Relaxed point defects in MgAsK (P4/nmm)

Each is one defect in a periodic cell, named by the atoms that it adds and removes. Nearby atoms may have rearranged, and its site needn't be the most stable one. Unless it was free, the lattice is the bulk crystal's, which may come from another functional.

One As vacancy (As15K16Mg16, charge -3, atomic moments summing to 0.7 μB), relaxed in r2SCAN+rVV10:
47
Lattice="0 9.0615 -7.6994 9.0615 0 -7.6994 -9.0615 0 -7.6994" pbc="T T T"
K -1.202 7.864 -20.296
K 1.119 5.649 -18.166
As -1.173 3.434 -16.968
As -5.625 7.887 -16.973
As -1.132 7.932 -16.859
As 3.391 7.932 -16.875
Mg -1.117 5.632 -15.442
Mg 3.366 5.641 -15.432
Mg -3.431 7.945 -15.442
Mg 1.129 7.943 -15.396
Mg 5.681 7.959 -15.431
Mg -0.958 1.168 -15.233
Mg 1.094 3.211 -15.23
Mg -7.894 8.117 -15.229
As -3.4 5.663 -13.964
As 5.661 5.664 -13.976
As 1.122 5.694 -13.943
K -5.658 3.409 -12.672
K -1.144 7.918 -12.672
K 3.396 7.927 -12.687
K -1.209 3.474 -12.58
K 3.46 3.466 -12.594
K -5.591 7.854 -12.581
K 1.13 1.132 -10.575
K -3.411 1.12 -10.467
K 5.673 1.142 -10.468
K 1.142 5.675 -10.465
K 5.662 5.661 -10.517
K -3.4 5.664 -10.444
As -5.649 3.411 -9.22
As -1.131 3.393 -9.174
As 3.393 3.393 -9.159
As -1.149 7.915 -9.221
Mg -1.12 1.131 -7.694
Mg 3.381 1.133 -7.696
Mg -3.421 3.368 -7.73
Mg 1.132 3.384 -7.696
Mg 5.692 3.381 -7.741
Mg -1.104 5.686 -7.731
Mg 3.38 5.694 -7.744
Mg -5.841 1.096 -7.535
As -3.37 1.125 -6.24
As 1.13 1.133 -6.214
As 5.63 1.141 -6.241
As 1.14 5.636 -6.243
K -1.135 3.403 -4.986
K 1.133 1.133 -2.716

One As vacancy (As15K16Mg16, charge -1, atomic moments summing to 0.7 μB), relaxed in r2SCAN+rVV10:
47
Lattice="0 9.0615 -7.6994 9.0615 0 -7.6994 -9.0615 0 -7.6994" pbc="T T T"
K -1.108 7.961 -20.34
K 1.122 5.682 -18.17
As -1.187 3.448 -16.983
As -5.611 7.875 -16.986
As -1.129 7.932 -16.856
As 3.405 7.916 -16.83
Mg -1.033 1.207 -15.405
Mg 1.054 3.29 -15.404
Mg -1.139 5.649 -15.428
Mg 3.379 5.643 -15.386
Mg -3.412 7.924 -15.429
Mg 1.128 7.92 -15.382
Mg 5.678 7.945 -15.387
Mg -7.855 8.037 -15.408
As 1.112 5.632 -13.937
As -3.4 5.664 -13.937
As 5.661 5.664 -13.925
K 3.401 7.924 -12.667
K -5.657 3.409 -12.633
K 3.368 3.368 -12.639
K -1.193 3.456 -12.581
K -5.61 7.874 -12.582
K -1.145 7.917 -12.633
K -3.379 1.124 -10.471
K 5.64 1.139 -10.471
K 1.14 5.64 -10.471
K 5.663 5.661 -10.516
K 1.131 1.133 -10.404
K -3.401 5.663 -10.42
As -5.678 3.384 -9.154
As 3.391 3.394 -9.156
As -1.124 7.941 -9.156
As -1.145 3.409 -9.13
Mg -5.767 1.056 -7.706
Mg -1.142 1.13 -7.683
Mg 3.403 1.135 -7.683
Mg -3.418 3.382 -7.686
Mg 1.134 3.407 -7.683
Mg 5.674 3.402 -7.729
Mg -1.118 5.683 -7.687
Mg 3.401 5.677 -7.73
As -3.427 1.115 -6.239
As 1.13 1.133 -6.219
As 5.688 1.151 -6.239
As 1.15 5.699 -6.239
K -1.139 3.406 -4.966
K 1.132 1.133 -2.791

One As vacancy (As15K16Mg16, charge -2, atomic moments summing to 1.1 μB), relaxed in r2SCAN+rVV10:
47
Lattice="0 9.0615 -7.6994 9.0615 0 -7.6994 -9.0615 0 -7.6994" pbc="T T T"
K -1.188 7.875 -20.292
K 1.127 5.661 -18.167
As -1.151 3.414 -16.92
As -5.647 7.908 -16.924
As -1.138 7.926 -16.851
As 3.393 7.931 -16.862
Mg -1.117 5.64 -15.42
Mg 3.382 5.645 -15.427
Mg -3.425 7.946 -15.42
Mg 1.13 7.935 -15.391
Mg 5.681 7.944 -15.426
Mg -0.977 1.124 -15.304
Mg 1.139 3.242 -15.305
Mg -7.938 8.084 -15.308
As -3.4 5.664 -13.952
As 1.136 5.678 -13.941
As 5.661 5.664 -13.948
K -5.659 3.406 -12.671
K -1.142 7.92 -12.673
K 3.396 7.93 -12.664
K -1.164 3.427 -12.604
K 3.448 3.454 -12.593
K -5.641 7.902 -12.605
K -3.402 1.128 -10.468
K 1.13 1.133 -10.5
K 5.664 1.136 -10.466
K -3.4 5.663 -10.481
K 1.136 5.663 -10.468
K 5.663 5.662 -10.478
As -5.638 3.426 -9.244
As -1.132 3.394 -9.161
As 3.398 3.399 -9.152
As -1.162 7.9 -9.244
Mg -1.13 1.132 -7.69
Mg 3.391 1.133 -7.69
Mg -3.42 3.384 -7.726
Mg 1.131 3.392 -7.691
Mg 5.686 3.38 -7.719
Mg -1.12 5.682 -7.727
Mg 3.379 5.686 -7.721
Mg -5.822 1.14 -7.61
As -3.39 1.138 -6.24
As 1.13 1.133 -6.215
As 5.649 1.128 -6.24
As 1.127 5.652 -6.242
K -1.134 3.4 -4.965
K 1.132 1.133 -2.751

One interstitial As atom (As17K16Mg16, charge +1), loosely relaxed in r2SCAN+rVV10:
49
Lattice="0 9.0615 -7.6994 9.0615 0 -7.6994 -9.0615 0 -7.6994" pbc="T T T"
K -1.108 7.974 -20.333
K 0.932 5.662 -18.118
As -5.661 7.934 -16.952
As -1.123 3.404 -16.866
As -1.162 7.939 -16.863
As 3.398 7.975 -16.781
Mg -3.393 3.42 -15.397
Mg 1.165 3.52 -15.448
Mg -5.661 5.688 -15.385
Mg -1.149 5.694 -15.366
Mg 3.398 5.74 -15.394
Mg -7.84 7.947 -15.358
Mg -3.485 7.946 -15.359
Mg 1.121 7.953 -15.389
Mg 5.678 7.954 -15.389
As 1.215 1.26 -14.015
As -3.367 5.666 -13.924
As 1.12 5.712 -13.92
As 5.677 5.713 -13.925
K -5.661 3.284 -12.66
K 3.397 7.968 -12.656
K -1.107 3.427 -12.632
K -1.156 7.973 -12.632
K 3.4 3.687 -12.544
K -5.661 6.72 -12.022
K -3.338 1.137 -10.519
K 1.278 1.141 -10.526
K 5.519 1.143 -10.526
K 5.663 5.698 -10.458
K -3.198 5.663 -10.412
K 1.137 5.697 -10.45
As -5.665 3.515 -9.275
As -1.145 3.403 -9.154
As -1.095 7.937 -9.162
As 3.399 3.438 -9.127
Mg -5.664 1.183 -7.995
Mg -1.054 1.128 -7.824
Mg 7.853 1.133 -7.827
Mg 3.399 1.164 -7.687
Mg 1.131 3.42 -7.694
Mg -3.435 3.524 -7.75
Mg -1.114 5.695 -7.665
As -3.483 1.269 -6.318
As 1.083 1.158 -6.223
As 5.716 1.156 -6.224
As 1.106 5.665 -6.227
As -5.661 0.524 -5.285
K -1.158 3.424 -4.941
K 1.076 1.137 -2.82

One interstitial As atom (As17K16Mg16, charge +3), loosely relaxed in r2SCAN+rVV10:
49
Lattice="0 9.0615 -7.6994 9.0615 0 -7.6994 -9.0615 0 -7.6994" pbc="T T T"
K -1.164 7.778 -20.183
K 1.136 5.678 -18.125
As -5.639 7.884 -16.827
As -1.121 7.872 -16.826
As 3.41 7.937 -16.84
As -1.177 3.222 -16.699
Mg -5.633 5.644 -15.384
Mg 3.423 5.68 -15.392
Mg 1.141 7.93 -15.366
Mg 1.212 3.553 -15.341
Mg -7.833 7.772 -15.339
Mg -3.378 7.921 -15.343
Mg -3.547 3.371 -15.223
Mg -1.104 5.752 -15.215
Mg 5.514 7.965 -15.233
Mg -1.542 1.144 -14.854
As 1.017 1.123 -14.144
As -3.37 5.66 -13.875
As 1.153 5.676 -13.851
As 5.694 5.667 -13.912
K 3.447 3.403 -12.596
K -5.645 3.687 -12.562
K 3.426 7.628 -12.565
K -5.602 7.922 -12.585
K -1.162 3.554 -12.48
K -1.072 8.059 -12.505
K -3.231 1.125 -10.364
K 1.114 1.133 -10.421
K 5.6 1.134 -10.45
K 5.686 5.61 -10.415
K -3.375 5.71 -10.39
K 1.141 5.653 -10.423
As -5.652 3.433 -9.123
As 3.409 3.386 -9.142
As -1.126 3.458 -9.135
As -1.174 8.122 -8.992
Mg -5.593 1.128 -7.753
Mg -1.152 1.137 -7.668
Mg 3.305 1.133 -7.66
Mg -3.379 3.403 -7.654
Mg 1.139 3.398 -7.673
Mg -1.097 5.583 -7.532
As 1.066 1.134 -6.276
As -3.423 1.133 -6.201
As 1.158 5.653 -6.151
As 5.373 1.135 -5.923
K -1.07 3.273 -4.819
K 2.466 1.119 -3.481
As 0.291 1.128 -1.29

One interstitial As atom (As17K16Mg16, charge -1), loosely relaxed in r2SCAN+rVV10:
49
Lattice="0 9.0615 -7.6994 9.0615 0 -7.6994 -9.0615 0 -7.6994" pbc="T T T"
K -0.959 8.036 -20.401
K 1.137 5.692 -18.224
As -1.148 3.409 -17.028
As -5.588 7.866 -17.003
As -1.079 7.911 -16.955
As 3.469 7.862 -16.828
Mg -1.106 5.66 -15.49
Mg -3.33 7.893 -15.477
Mg 1.041 3.498 -15.394
Mg 1.166 7.927 -15.441
Mg 3.407 5.638 -15.343
Mg -7.74 7.788 -15.331
Mg 5.699 7.927 -15.341
As -3.355 5.625 -14.058
As 1.116 5.766 -13.958
As 5.705 5.633 -13.921
As 0.342 1.891 -13.528
As 2.071 0.29 -13.424
K 3.294 3.267 -12.704
K 3.412 7.923 -12.682
K -5.67 3.298 -12.641
K -1.054 7.947 -12.642
K -1.504 3.786 -12.366
K -5.283 7.304 -12.316
K 5.573 1.088 -10.578
K 5.7 5.643 -10.574
K -3.293 1.088 -10.528
K 1.155 1.119 -10.485
K 1.181 5.591 -10.518
K -3.332 5.637 -10.23
As 3.415 3.355 -9.257
As -5.678 3.312 -9.064
As -1.119 3.403 -9.136
As -1.021 7.945 -9.053
Mg 5.668 3.369 -7.798
Mg 3.445 5.599 -7.793
Mg -5.477 0.982 -7.67
Mg -1.055 1.097 -7.747
Mg 3.404 1.104 -7.744
Mg 7.819 1.217 -7.719
Mg 1.178 3.335 -7.738
Mg -3.346 3.338 -7.643
Mg -1.051 5.628 -7.633
As -3.203 1.055 -6.267
As 1.174 1.099 -6.268
As 5.565 1.153 -6.263
As 1.229 5.49 -6.244
K -1.071 3.336 -4.982
K 1.169 1.098 -2.745

One interstitial As atom (As17K16Mg16, charge -3), relaxed in r2SCAN+rVV10:
49
Lattice="0 9.0615 -7.6994 9.0615 0 -7.6994 -9.0615 0 -7.6994" pbc="T T T"
K -1.197 7.911 -20.386
K 1.12 5.592 -18.114
As -1.152 3.464 -16.923
As -1.112 7.862 -16.924
As -5.662 7.945 -16.802
As 3.401 7.602 -16.696
Mg 1.132 3.347 -15.384
Mg -1.131 5.664 -15.399
Mg 1.187 7.923 -15.416
Mg 5.614 7.924 -15.414
Mg -7.932 7.981 -15.385
Mg -3.394 7.979 -15.381
Mg 3.4 5.522 -15.278
Mg -5.662 5.803 -15.278
As 0.81 1.133 -14.105
As 1.069 5.644 -13.873
As 5.732 5.643 -13.873
As -3.33 5.685 -13.872
K -5.664 3.248 -12.809
K 3.4 8.078 -12.803
K -1.196 3.422 -12.693
K -1.059 7.918 -12.693
K 3.401 4.054 -12.201
K -5.666 7.272 -12.2
As 3.39 1.134 -11.543
K 0.466 1.127 -10.909
K 6.313 1.133 -10.894
K -3.381 5.598 -10.409
K 1.118 5.732 -10.407
K 5.681 5.726 -10.414
K -3.548 1.129 -10.29
As -1.112 3.463 -9.228
As -1.152 7.864 -9.227
As -5.661 3.379 -9.102
Mg 3.391 1.131 -8.953
As 3.401 3.722 -8.996
Mg -0.992 1.132 -7.823
Mg 7.79 1.132 -7.823
Mg -3.393 3.346 -7.685
Mg 1.184 3.401 -7.72
Mg 5.613 3.403 -7.713
Mg -1.133 5.662 -7.702
Mg -5.662 1.133 -6.446
As -3.072 1.133 -6.401
As 1.151 1.131 -6.301
As 5.648 1.133 -6.298
As 1.065 5.683 -6.177
K -1.061 3.409 -4.987
K 1.282 1.131 -2.594

One interstitial As atom (As17K16Mg16, charge +2, atomic moments summing to 0.5 μB), loosely relaxed in r2SCAN+rVV10:
49
Lattice="0 9.0615 -7.6994 9.0615 0 -7.6994 -9.0615 0 -7.6994" pbc="T T T"
K -1.122 7.956 -20.329
K 0.911 5.676 -18.118
As -1.122 3.403 -16.86
As -5.663 7.936 -16.947
As -1.176 7.953 -16.836
As 3.4 7.978 -16.782
Mg 1.174 3.534 -15.482
Mg -3.402 3.421 -15.395
Mg -5.661 5.666 -15.389
Mg -1.151 5.684 -15.353
Mg 3.397 5.74 -15.4
Mg -7.84 7.898 -15.388
Mg -3.482 7.897 -15.396
Mg 1.124 7.949 -15.373
Mg 5.672 7.951 -15.369
As 1.279 1.252 -13.998
As -3.378 5.667 -13.918
As 1.123 5.69 -13.919
As 5.675 5.69 -13.925
K -5.661 3.28 -12.658
K -1.121 3.432 -12.626
K -1.144 7.957 -12.626
K 3.396 7.97 -12.644
K 3.397 3.755 -12.521
K -5.661 6.719 -12.006
K -3.321 1.14 -10.543
K 1.249 1.132 -10.491
K 5.55 1.13 -10.49
K 1.125 5.69 -10.455
K 5.673 5.689 -10.464
K -3.173 5.681 -10.413
As -5.665 3.533 -9.303
As -1.146 3.405 -9.146
As 3.398 3.424 -9.142
As -1.083 7.954 -9.126
Mg -5.663 1.216 -8.076
Mg -1.02 1.145 -7.825
Mg 7.817 1.151 -7.826
Mg -3.444 3.537 -7.782
Mg 3.399 1.163 -7.683
Mg 1.139 3.422 -7.69
Mg -1.11 5.686 -7.646
As -3.542 1.259 -6.311
As 1.084 1.156 -6.22
As 5.714 1.156 -6.218
As 1.119 5.666 -6.217
As -5.657 0.557 -5.309
K -1.145 3.427 -4.933
K 1.059 1.137 -2.846

As in place of one K atom (As17K15Mg16, charge +2), loosely relaxed in r2SCAN+rVV10:
48
Lattice="0 9.0615 -7.6994 9.0615 0 -7.6994 -9.0615 0 -7.6994" pbc="T T T"
K -0.96 8.132 -20.205
K 1.139 5.636 -18.197
As -1.186 3.374 -16.951
As -5.674 7.878 -16.957
As -1.187 7.891 -16.879
As 3.469 7.874 -16.886
Mg 1.14 7.831 -15.596
Mg 1.132 3.39 -15.481
Mg -3.326 3.336 -15.353
Mg -1.151 5.62 -15.441
Mg 3.425 5.617 -15.428
Mg -3.456 7.877 -15.428
Mg 5.724 7.871 -15.418
Mg -5.703 5.763 -15.344
As 1.134 1.148 -14.074
As -3.437 5.599 -14.001
As 5.704 5.603 -13.954
As 1.135 5.654 -14.005
K -1.159 7.843 -12.717
K 3.431 7.84 -12.707
K -0.988 3.27 -12.619
K 3.249 3.267 -12.606
K -5.566 3.405 -12.615
K -5.837 8.132 -12.512
K -3.39 5.663 -10.556
K 1.128 5.671 -10.56
K -3.395 1.073 -10.531
K 5.664 1.064 -10.532
K 5.662 5.662 -10.519
As -1.118 7.882 -9.257
As 1.134 1.731 -9.234
As -0.973 3.345 -9.173
As 3.219 3.333 -9.171
As -5.612 3.369 -9.242
Mg -5.674 1.1 -7.782
Mg 7.944 1.102 -7.784
Mg 1.133 7.969 -7.786
Mg -1.306 1.024 -7.732
Mg 3.571 1.011 -7.735
Mg -3.468 3.343 -7.639
Mg -1.101 5.76 -7.635
Mg 1.127 3.693 -7.439
As 1.135 1.179 -6.593
As -3.441 1.09 -6.234
As 5.705 1.087 -6.238
As 1.131 5.816 -6.121
K -1.227 3.406 -4.909
K 1.135 1.125 -2.83

As in place of one K atom (As17K15Mg16, charge -2), loosely relaxed in r2SCAN+rVV10:
48
Lattice="0 9.0615 -7.6994 9.0615 0 -7.6994 -9.0615 0 -7.6994" pbc="T T T"
K -0.839 8.314 -20.047
K 1.127 5.633 -18.18
As -1.098 3.36 -16.89
As -5.604 7.868 -16.937
As 3.446 7.878 -16.873
As -1.181 7.72 -16.801
Mg 1.176 3.369 -15.453
Mg 1.145 7.941 -15.506
Mg -5.597 5.641 -15.378
Mg 3.42 5.632 -15.379
Mg -3.377 7.861 -15.378
Mg 5.691 7.906 -15.379
Mg -3.326 3.387 -15.347
Mg -1.124 5.588 -15.348
As 1.181 1.082 -14.123
As 1.173 5.63 -13.938
As 5.681 5.644 -13.894
As -3.381 5.644 -13.828
K -5.669 3.342 -12.704
K -1.091 3.355 -12.693
K -1.08 7.931 -12.703
K 3.411 7.916 -12.663
K -5.755 8.019 -12.574
K 3.014 3.103 -12.35
K 5.69 1.136 -10.481
K -3.244 1.179 -10.472
K 1.084 5.506 -10.473
K 5.713 5.613 -10.523
K -3.452 5.714 -10.482
As 0.207 2.058 -10.162
As -5.652 3.387 -9.225
As -1.125 7.916 -9.225
As 3.604 3.447 -9.101
As -1.384 3.648 -9.095
Mg -0.981 1.082 -7.948
Mg 1.179 3.252 -7.944
Mg -5.621 1.082 -7.783
Mg 3.378 1.119 -7.811
Mg 7.955 1.086 -7.753
Mg 1.181 7.885 -7.784
Mg -3.495 3.352 -7.596
Mg -1.089 5.76 -7.597
As -3.375 1.076 -6.259
As 1.187 5.639 -6.258
As 1.151 1.112 -6.23
As 5.696 1.09 -6.24
K -1.085 3.349 -5.032
K 1.164 1.1 -2.764

As in place of one K atom (As17K15Mg16, charge -4), relaxed in r2SCAN+rVV10:
48
Lattice="0 9.0615 -7.6994 9.0615 0 -7.6994 -9.0615 0 -7.6994" pbc="T T T"
K -0.809 8.249 -20.022
K 1.141 5.648 -18.168
As -1.143 3.405 -16.911
As -5.653 7.916 -16.911
As -1.357 7.702 -16.762
As 3.63 7.696 -16.779
Mg 1.133 8.181 -15.946
Mg 1.135 3.408 -15.45
Mg -3.337 3.417 -15.269
Mg -1.155 5.6 -15.27
Mg 3.434 5.601 -15.271
Mg -5.64 5.721 -15.27
Mg -3.459 7.905 -15.269
Mg 5.724 7.893 -15.269
As 1.133 1.13 -14.207
As 1.138 5.602 -13.91
As -3.398 5.661 -13.745
As 5.664 5.661 -13.715
K -5.745 3.311 -12.823
K -1.052 8.01 -12.822
K 3.319 8.008 -12.807
K -0.778 3.04 -12.316
K 3.075 3.07 -12.323
K -6.015 8.28 -12.319
K -3.408 1.137 -10.466
K 5.677 1.123 -10.465
K -3.397 5.659 -10.503
K 1.127 5.672 -10.468
K 5.665 5.659 -10.441
As 1.135 1.13 -10.222
As -5.653 3.405 -9.219
As -1.142 7.916 -9.219
As -1.363 3.627 -9.08
As 3.623 3.619 -9.065
Mg -0.867 1.132 -8.256
Mg 3.132 1.13 -8.258
Mg 1.133 3.143 -8.244
Mg -5.651 1.132 -7.749
Mg 7.918 1.128 -7.75
Mg 1.132 7.913 -7.75
Mg -3.457 3.429 -7.57
Mg -1.167 5.721 -7.572
As 1.132 1.131 -6.303
As -3.46 1.135 -6.208
As 5.728 1.126 -6.208
As 1.129 5.719 -6.211
K -1.054 3.316 -5.106
K 1.134 1.131 -2.718

As in place of one K atom (As17K15Mg16, charge +1, atomic moments summing to 0.5 μB), loosely relaxed in r2SCAN+rVV10:
48
Lattice="0 9.0615 -7.6994 9.0615 0 -7.6994 -9.0615 0 -7.6994" pbc="T T T"
K -0.977 8.081 -20.234
K 1.137 5.655 -18.182
As -1.186 3.372 -16.922
As -5.661 7.876 -16.929
As -1.165 7.882 -16.877
As 3.437 7.877 -16.881
Mg 1.134 3.384 -15.47
Mg 1.136 7.917 -15.518
Mg -1.14 5.635 -15.43
Mg 3.412 5.635 -15.422
Mg -5.72 5.722 -15.361
Mg -3.414 7.886 -15.431
Mg 5.68 7.882 -15.424
Mg -3.312 3.331 -15.326
As 1.135 1.119 -14.076
As -3.45 5.594 -13.985
As 1.134 5.634 -13.993
As 5.717 5.596 -13.955
K -1.134 7.88 -12.691
K 3.4 7.877 -12.679
K -5.605 3.349 -12.582
K -0.988 3.281 -12.637
K 3.25 3.281 -12.629
K -5.818 8.083 -12.542
K 1.131 5.729 -10.552
K -3.37 1.07 -10.5
K 5.638 1.066 -10.502
K -3.405 5.668 -10.531
K 5.673 5.661 -10.517
As 1.133 2.243 -9.977
As -5.607 3.372 -9.218
As -0.977 3.387 -9.205
As 3.234 3.385 -9.192
As -1.133 7.876 -9.232
Mg -5.656 1.089 -7.772
Mg 7.923 1.087 -7.772
Mg 1.132 7.928 -7.772
Mg -1.068 1.041 -7.735
Mg 3.337 1.035 -7.728
Mg -1.082 5.719 -7.656
Mg -3.483 3.339 -7.618
Mg 1.131 3.399 -7.409
As -3.383 1.094 -6.271
As 5.652 1.092 -6.266
As 1.134 1.082 -6.171
As 1.131 5.695 -6.171
K -1.188 3.35 -4.875
K 1.134 1.111 -2.785

As in place of one K atom (As17K15Mg16, charge -1, atomic moments summing to 0.5 μB), loosely relaxed in r2SCAN+rVV10:
48
Lattice="0 9.0615 -7.6994 9.0615 0 -7.6994 -9.0615 0 -7.6994" pbc="T T T"
K -0.887 8.205 -20.166
K 1.145 5.657 -18.181
As -1.121 3.382 -16.91
As -5.614 7.876 -16.939
As 3.44 7.884 -16.871
As -1.168 7.821 -16.835
Mg 1.166 3.378 -15.467
Mg 1.149 7.963 -15.495
Mg -3.348 3.384 -15.369
Mg -1.121 5.61 -15.37
Mg 3.42 5.637 -15.392
Mg -5.617 5.654 -15.391
Mg -3.391 7.88 -15.391
Mg 5.687 7.905 -15.392
As 1.169 1.094 -14.129
As 1.163 5.635 -13.956
As -3.38 5.644 -13.884
As 5.695 5.629 -13.91
K -1.044 3.309 -12.664
K -5.636 3.354 -12.67
K -1.091 7.9 -12.672
K 3.41 7.915 -12.675
K -5.773 8.038 -12.578
K 3.12 3.15 -12.464
K -3.306 1.129 -10.491
K 5.667 1.118 -10.482
K 1.134 5.567 -10.492
K 5.697 5.629 -10.516
K -3.442 5.706 -10.513
As 0.336 1.937 -10.038
As -5.624 3.392 -9.225
As -1.302 3.565 -9.184
As -1.128 7.888 -9.225
As 3.503 3.431 -9.135
Mg -5.631 1.092 -7.789
Mg -1.024 1.086 -7.774
Mg 3.362 1.114 -7.796
Mg 7.946 1.096 -7.766
Mg 1.178 3.29 -7.77
Mg 1.171 7.895 -7.789
Mg -3.473 3.355 -7.607
Mg -1.092 5.736 -7.608
As -3.378 1.092 -6.252
As 5.69 1.101 -6.256
As 1.171 5.642 -6.251
As 1.153 1.111 -6.164
K -1.104 3.366 -4.952
K 1.157 1.108 -2.757

As in place of one K atom (As17K15Mg16, charge -3, atomic moments summing to 0.5 μB), loosely relaxed in r2SCAN+rVV10:
48
Lattice="0 9.0615 -7.6994 9.0615 0 -7.6994 -9.0615 0 -7.6994" pbc="T T T"
K -0.829 8.241 -20.074
K 1.117 5.673 -18.176
As -1.158 3.406 -16.913
As -5.639 7.915 -16.913
As -1.306 7.702 -16.77
As 3.51 7.76 -16.834
Mg 1.113 8.029 -15.657
Mg 1.136 3.409 -15.484
Mg -3.369 3.421 -15.292
Mg -1.176 5.592 -15.283
Mg 3.424 5.603 -15.325
Mg -5.619 5.729 -15.284
Mg -3.427 7.902 -15.293
Mg 5.682 7.918 -15.333
As 1.133 1.13 -14.218
As 1.141 5.629 -13.935
As 5.664 5.661 -13.819
As -3.398 5.661 -13.743
K -5.702 3.329 -12.743
K -1.094 7.995 -12.744
K 3.365 7.987 -12.749
K -0.841 3.091 -12.424
K 3.095 3.079 -12.373
K -5.953 8.231 -12.424
K -3.351 1.115 -10.462
K 5.617 1.143 -10.462
K 1.151 5.648 -10.478
K -3.397 5.661 -10.478
K 5.664 5.661 -10.482
As 1.138 1.125 -10.195
As -5.635 3.409 -9.237
As -1.16 7.912 -9.238
As -1.243 3.56 -9.135
As 3.572 3.619 -9.071
Mg -0.841 1.102 -8.153
Mg 3.109 1.158 -8.152
Mg 1.154 3.293 -7.956
Mg -5.638 1.134 -7.774
Mg 7.904 1.125 -7.774
Mg 1.13 7.913 -7.784
Mg -3.415 3.404 -7.634
Mg -1.156 5.719 -7.625
As -3.424 1.14 -6.243
As 1.133 1.131 -6.212
As 5.69 1.122 -6.243
As 1.126 5.693 -6.235
K -1.099 3.339 -5.049
K 1.134 1.13 -2.731

K in place of one As atom (As15K17Mg16, charge +2), relaxed in r2SCAN+rVV10:
48
Lattice="0 9.0615 -7.6994 9.0615 0 -7.6994 -9.0615 0 -7.6994" pbc="T T T"
K -1.381 7.593 -20.222
K 1.16 5.725 -18.22
As -1.148 3.425 -16.986
As -5.647 7.916 -16.968
As -1.102 7.939 -16.868
As 3.415 7.926 -16.807
Mg 1.137 3.445 -15.624
Mg -3.369 3.417 -15.414
Mg 3.4 5.634 -15.412
Mg -1.136 5.662 -15.441
Mg -3.406 7.94 -15.449
Mg 5.691 7.908 -15.401
Mg 1.141 7.868 -15.332
As 5.661 5.631 -13.979
As -3.408 5.694 -13.98
As 1.12 5.529 -13.931
K 0.543 1.192 -12.851
K -1.142 7.939 -12.652
K -5.655 3.421 -12.644
K 3.572 3.533 -12.608
K -5.498 7.785 -12.605
K 3.405 7.905 -12.647
K -1.42 3.756 -12.493
K 5.564 1.126 -10.551
K -3.36 1.124 -10.5
K 1.163 5.6 -10.512
K 5.63 5.639 -10.452
K -3.438 5.688 -10.419
K 1.215 1.121 -9.918
As -5.643 3.404 -9.254
As -1.146 7.894 -9.268
As -1.107 3.381 -9.158
As 3.413 3.386 -9.127
Mg 7.825 1.131 -8.027
Mg 1.141 7.889 -7.904
Mg -5.66 1.127 -7.848
Mg -1.163 1.125 -7.658
Mg -3.4 3.378 -7.739
Mg -1.13 5.653 -7.734
Mg 3.4 5.688 -7.728
Mg 3.489 1.131 -7.608
Mg 1.146 3.447 -7.638
As -3.48 1.13 -6.255
As 1.155 1.129 -6.241
As 5.859 1.133 -6.216
As 1.124 5.779 -6.238
K -1.134 3.376 -4.958
K 1.163 1.127 -2.882

K in place of one As atom (As15K17Mg16, charge +4), relaxed in r2SCAN+rVV10:
48
Lattice="0 9.0615 -7.6994 9.0615 0 -7.6994 -9.0615 0 -7.6994" pbc="T T T"
K -1.394 7.617 -20.177
K 1.156 5.828 -18.264
As -1.136 3.411 -16.921
As -5.666 7.93 -16.9
As -1.121 7.927 -16.827
As 3.406 7.926 -16.805
Mg 1.132 3.737 -15.765
Mg -5.635 5.647 -15.361
Mg -1.169 5.687 -15.367
Mg 3.428 5.673 -15.359
Mg -3.376 7.905 -15.375
Mg -3.406 3.44 -15.349
Mg 1.138 7.896 -15.337
Mg 5.655 7.884 -15.35
As 1.121 5.522 -13.904
As 5.66 5.641 -13.923
As -3.409 5.683 -13.913
K 0.699 1.182 -13.414
K -5.677 3.387 -12.602
K 3.603 3.584 -12.553
K -5.472 7.744 -12.559
K 3.391 7.93 -12.602
K -1.12 7.953 -12.607
K -1.414 3.716 -12.46
K 5.461 1.125 -10.596
K 1.149 5.498 -10.559
K -3.255 1.129 -10.546
K 5.642 5.642 -10.409
K -3.427 5.686 -10.414
K 1.172 1.125 -10.07
As -5.661 3.392 -9.197
As -1.137 7.91 -9.212
As -1.118 3.386 -9.129
As 3.411 3.393 -9.11
Mg 7.537 1.13 -8.15
Mg -5.359 1.13 -8.008
Mg 1.131 7.594 -8.049
Mg -1.143 1.127 -7.654
Mg -3.372 3.414 -7.679
Mg -1.162 5.63 -7.674
Mg 3.45 1.13 -7.626
Mg 1.141 3.42 -7.643
As -3.499 1.13 -6.218
As 1.146 1.129 -6.226
As 5.848 1.132 -6.197
As 1.124 5.788 -6.206
K -1.121 3.372 -4.911
K 1.146 1.127 -2.893

K in place of one As atom (As15K17Mg16, charge -2, atomic moments summing to 0.9 μB), relaxed in r2SCAN+rVV10:
48
Lattice="0 9.0615 -7.6994 9.0615 0 -7.6994 -9.0615 0 -7.6994" pbc="T T T"
K -1.215 7.841 -20.353
K 1.09 5.735 -18.242
As -1.204 3.456 -17.082
As -5.603 7.859 -17.074
As 3.375 7.903 -16.852
As -1.158 7.896 -16.765
Mg 1.102 3.289 -15.502
Mg 3.372 5.605 -15.476
Mg 5.697 7.96 -15.478
Mg -0.975 1.2 -15.359
Mg -1.141 5.586 -15.446
Mg -3.47 7.921 -15.443
Mg 1.115 7.844 -15.298
Mg -7.86 8.092 -15.342
As 5.687 5.679 -14.05
As -3.439 5.622 -14.014
As 1.131 5.567 -13.926
K 1.474 1.549 -12.734
K -5.67 3.392 -12.718
K -1.182 7.876 -12.691
K 3.43 7.923 -12.724
K -1.387 3.508 -12.6
K 3.729 3.707 -12.554
K -5.561 7.693 -12.601
K -3.325 1.082 -10.538
K 5.662 1.111 -10.497
K -3.403 5.661 -10.453
K 1.119 5.662 -10.495
K 5.735 5.735 -10.536
K 1.034 1.013 -9.916
As -5.635 3.419 -9.363
As -1.145 7.913 -9.284
As 3.353 3.349 -9.232
As -1.146 3.368 -9.164
Mg -5.771 1.103 -7.774
Mg -3.444 3.364 -7.78
Mg 5.668 3.366 -7.828
Mg -1.095 5.692 -7.782
Mg 3.369 5.668 -7.827
Mg 3.407 1.113 -7.675
Mg 1.119 3.401 -7.679
Mg -1.204 1.109 -7.603
As 5.653 1.145 -6.297
As 1.147 5.647 -6.298
As -3.475 1.13 -6.227
As 1.118 1.111 -6.234
K -1.129 3.425 -5.025
K 1.113 1.099 -2.82
